Relaxed point defects in InAl3Ga12N16 (I-43m)

Each is one defect in a periodic cell, named by the atoms that it adds and removes. Nearby atoms may have rearranged, and its site needn't be the most stable one. Unless it was free, the lattice is the bulk crystal's, which may come from another functional.

One N vacancy (Al12Ga48In4N63, net moment 0.5 μB), relaxed in r2SCAN:
127
Lattice="-9.008 -9.008 0 -9.008 0 9.008 18.016 18.016 -18.016" pbc="T T T"
Ga 15.769 15.769 -18.01
In 9.202 9.202 -17.822
N 12.395 12.395 -16.924
N 14.605 14.605 -16.916
N 7.841 7.841 -16.815
N 12.28 14.72 -14.744
N 7.909 10.085 -14.611
N 10.1 12.395 -14.629
N 14.594 16.902 -14.605
Ga 6.778 6.778 -13.515
Al 9.002 9.002 -13.503
Ga 6.774 11.238 -13.504
Ga 11.217 11.217 -13.512
In 13.505 13.505 -13.519
N 7.915 7.915 -12.407
N 5.587 10.11 -12.429
N 10.088 10.088 -12.404
N 7.899 12.426 -12.425
N 10.108 14.605 -12.419
N 12.419 16.902 -12.43
N 5.718 5.718 -12.298
N 12.28 12.28 -12.304
Ga 6.725 9.005 -11.291
Ga 9.002 11.286 -11.286
Ga 9.014 15.769 -11.254
Ga 4.501 6.778 -11.238
Ga 4.512 11.238 -11.242
Ga 6.792 13.526 -11.224
Ga 11.225 13.503 -11.236
N 1.201 7.841 -10.175
N 7.783 10.224 -10.233
N 3.411 5.586 -10.122
N 5.609 7.915 -10.101
N 3.405 10.085 -10.107
N 5.591 12.426 -10.117
N 10.091 12.4 -10.095
N 7.929 14.627 -10.087
Ga 2.279 2.279 -9.005
Al 0.001 4.501 -9.007
Al 4.499 4.499 -9.013
Ga 2.269 6.722 -9.021
Ga 6.725 6.725 -9.011
Al 4.513 9.002 -9.014
In 9.007 9.007 -9.009
Ga 6.73 11.286 -9.014
N 3.417 3.417 -7.9
N 1.087 5.608 -7.921
N 5.587 5.587 -7.906
N 3.405 7.909 -7.931
N 5.612 10.088 -7.928
N 7.921 12.4 -7.925
N 1.219 1.219 -7.789
N 7.783 7.783 -7.792
Ga 2.223 4.504 -6.785
Ga 4.512 6.774 -6.778
Ga 4.504 11.217 -6.799
Ga 6.78 13.503 -6.791
Ga 0.003 2.279 -6.729
Ga -0.013 6.722 -6.739
Ga 2.289 8.935 -6.719
Ga 6.73 9.002 -6.73
N 3.284 5.725 -5.724
N 5.712 12.28 -5.736
N -3.417 -1.109 -5.59
N -1.087 1.083 -5.616
N 1.108 3.417 -5.591
N -1.114 5.586 -5.597
N 1.077 7.909 -5.603
N 3.387 10.1 -5.621
In -4.5 -4.5 -4.5
Ga -2.216 -2.216 -4.49
Al -4.501 -0.008 -4.501
Al 0.001 0.001 -4.507
Ga -2.228 2.217 -4.513
Ga 2.223 2.223 -4.504
Al -0.005 4.499 -4.509
Ga 2.23 6.774 -4.496
N -5.59 -1.109 -3.417
N -1.079 -1.079 -3.389
N -3.411 1.1 -3.411
N 1.087 1.087 -3.4
N -1.114 3.411 -3.422
N 1.102 5.587 -3.421
N -3.279 -3.279 -3.279
N 3.284 3.284 -3.283
Ga -0.013 2.269 -2.286
Ga -0.003 6.725 -2.283
Ga 2.278 9.002 -2.278
Ga -4.49 -2.216 -2.216
Ga -2.246 0.006 -2.246
Ga -4.513 2.217 -2.228
Ga -2.23 4.501 -2.23
Ga 2.23 4.512 -2.234
N -1.167 1.201 -1.167
N 1.216 7.783 -1.225
N -5.59 -3.417 -1.109
N -3.389 -1.079 -1.079
N -5.616 1.083 -1.087
N -3.422 3.411 -1.114
N 1.077 3.405 -1.099
N -1.093 5.609 -1.093
Ga -6.719 -6.719 -0.073
Al -4.501 -4.501 -0.008
Ga -6.73 -2.278 -0.006
Al -4.507 0.001 0.001
Ga -2.286 2.269 -0.013
Al -0.006 4.513 -0.006
N -7.928 -3.396 1.08
N -5.616 -1.087 1.083
N -3.4 1.087 1.087
N -1.099 3.405 1.077
Ga -6.799 -4.504 2.209
Ga -4.513 -2.228 2.217
Ga -4.504 2.223 2.223
Ga -2.234 4.512 2.23
Ga -9.081 -6.719 2.289
Ga -9.014 -2.278 2.278
Ga -6.729 0.003 2.279
Ga -2.286 -0.013 2.269
N -3.283 3.284 3.284
N -10.117 -3.417 3.418
N -7.925 -1.087 3.392
N -5.591 1.108 3.417
Al -9.016 -4.501 4.507
Ga -6.791 -2.228 4.495
Al -4.509 -0.005 4.499
Ga -6.739 -0.013 6.722
